Relaxed structures: In0.125Al0.875As0.875P0.125/In0.8125Al0.1875As0.125P0.875 on InP(001)

Each layer is strained to the substrate's lattice, and an alloy is one quasirandom cell.

A superlattice of the two layers (Al26As26In22P22), relaxed in r2SCAN:
96
Lattice="8.3226 0 0 0 8.3226 0 0 0 33.7499" pbc="T T T"
Al 4.179 4.181 0.694
Al 8.306 4.228 0.709
In 0.002 8.26 0.698
Al 4.167 8.308 0.712
As 2.084 4.196 2.059
As 6.239 4.169 2.08
As 6.151 0.003 2.155
As 2.178 8.301 2.168
Al 2.091 2.114 3.449
Al 6.232 2.099 3.461
Al 2.099 6.218 3.498
Al 6.226 6.232 3.451
As 4.164 2.101 4.832
As 8.319 2.092 4.816
As 4.189 6.224 4.832
As 8.296 6.235 4.814
Al 4.221 4.171 6.193
Al 8.257 4.166 6.199
Al 4.18 8.314 6.16
Al 8.299 8.321 6.167
As 2.091 4.249 7.445
P 6.222 4.152 7.537
As 2.084 8.234 7.471
As 6.234 0.012 7.561
In 2.135 2.094 8.927
Al 6.186 2.14 8.896
Al 2.098 6.225 8.891
Al 6.225 6.185 8.855
As 8.314 6.143 10.196
P 4.276 2.091 10.345
As 8.214 2.174 10.277
As 4.173 6.235 10.27
Al 4.198 0.037 11.62
Al 4.184 4.128 11.634
Al 8.309 4.172 11.671
In 8.293 8.305 11.699
As 2.093 4.143 12.999
As 6.236 4.169 13.034
As 2.213 0.02 13.081
As 6.11 8.321 13.153
Al 2.117 2.1 14.433
Al 6.21 2.115 14.437
Al 2.123 6.225 14.371
Al 6.202 6.211 14.429
As 8.319 2.055 15.724
As 0.016 6.266 15.667
As 4.169 2.186 15.842
As 4.144 6.128 15.785
In 0.024 4.183 17.244
Al 4.13 4.188 17.281
In 4.177 8.288 17.279
In 8.302 8.295 17.333
P 2.179 4.178 18.625
As 6.145 4.281 18.703
P 2.105 8.314 18.742
P 6.21 8.206 18.827
In 2.167 2.119 20.127
In 6.168 2.079 20.15
In 2.12 6.212 20.173
Al 6.208 6.251 20.207
P 8.229 6.237 21.5
As 0.012 2.08 21.581
P 4.26 6.144 21.619
P 4.161 2.183 21.705
Al 4.18 4.181 23.021
In 8.305 4.218 23.048
In 4.173 8.305 23.027
In 8.309 8.261 23.062
P 2.192 4.179 24.375
P 6.129 4.166 24.405
P 2.097 8.309 24.493
P 6.223 8.317 24.525
In 2.117 2.113 25.914
In 6.207 2.118 25.932
In 2.121 6.211 25.919
In 6.199 6.203 25.935
P 0.004 6.226 27.331
P 8.32 2.085 27.358
P 4.153 6.147 27.445
P 4.165 2.164 27.471
In 0.017 4.169 28.819
Al 4.134 4.176 28.772
In 4.177 8.295 28.842
In 8.301 8.3 28.819
P 2.206 4.169 30.146
As 6.111 4.268 30.238
P 2.077 8.313 30.264
P 6.24 8.209 30.354
In 2.167 2.115 31.649
In 6.168 2.072 31.686
In 2.124 6.205 31.686
Al 6.204 6.247 31.726
P 8.232 6.127 33.02
As 0.017 2.193 33.114
P 4.154 2.075 33.249
P 4.255 6.251 33.157
